Relaxed crystal structures

SiPSe (Pnna), relaxed in HSE06+D3:
{"group": "Pnna", "cell": {"a": 4.8, "b": 9.411, "c": 11.478}, "sites": [["Si", "4c", 0.25, 0, 0.2325], ["Si", "4d", 0.7113, 0.25, 0.25], ["P", "8e", 0.0802, 0.5808, 0.8581], ["Se", "8e", 0.069, 0.6613, 0.3924]]}

SiAsS (Pnna), relaxed in HSE06+D3:
{"group": "Pnna", "cell": {"a": 4.788, "b": 9.595, "c": 11.274}, "sites": [["Si", "4c", 0.25, 0, 0.2379], ["Si", "4d", 0.6852, 0.25, 0.25], ["As", "8e", 0.0758, 0.5939, 0.8753], ["S", "8e", 0.0688, 0.6477, 0.3798]]}

SiAsSe (Pnna), relaxed in HSE06+D3:
{"group": "Pnna", "cell": {"a": 11.998, "b": 9.796, "c": 4.863}, "sites": [["Si", "4c", 0.25, 0, 0.7934], ["Si", "4d", 0.2359, 0.25, 0.25], ["As", "8e", 0.3659, 0.3395, 0.9302], ["Se", "8e", 0.3838, 0.9022, 0.0614]]}

SiAsS (Pnna), relaxed in HSE06+D3:
{"group": "Pnna", "cell": {"a": 11.621, "b": 9.528, "c": 4.788}, "sites": [["Si", "4c", 0.25, 0, 0.8056], ["Si", "4d", 0.239, 0.25, 0.25], ["As", "8e", 0.3738, 0.3436, 0.9287], ["S", "8e", 0.375, 0.8971, 0.062]]}

SiAsS (P2221), relaxed in HSE06+D3:
{"group": "P222_1", "cell": {"a": 4.794, "b": 5.631, "c": 9.539}, "sites": [["Si", "2a", 0.4421, 0, 0], ["Si", "2c", 0, 0.0129, 0.25], ["As", "4e", 0.6741, 0.2605, 0.845], ["S", "4e", 0.8192, 0.2529, 0.3963]]}

SiAsS (P2/m), relaxed in HSE06+D3:
{"group": "P2/m", "cell": {"a": 6.498, "b": 3.637, "c": 6.553, "beta": 119.86}, "sites": [["Si", "2m", 0.1575, 0, 0.9189], ["As", "2n", 0.3148, 0.5, 0.8088], ["S", "2m", 0.2212, 0, 0.2711]]}
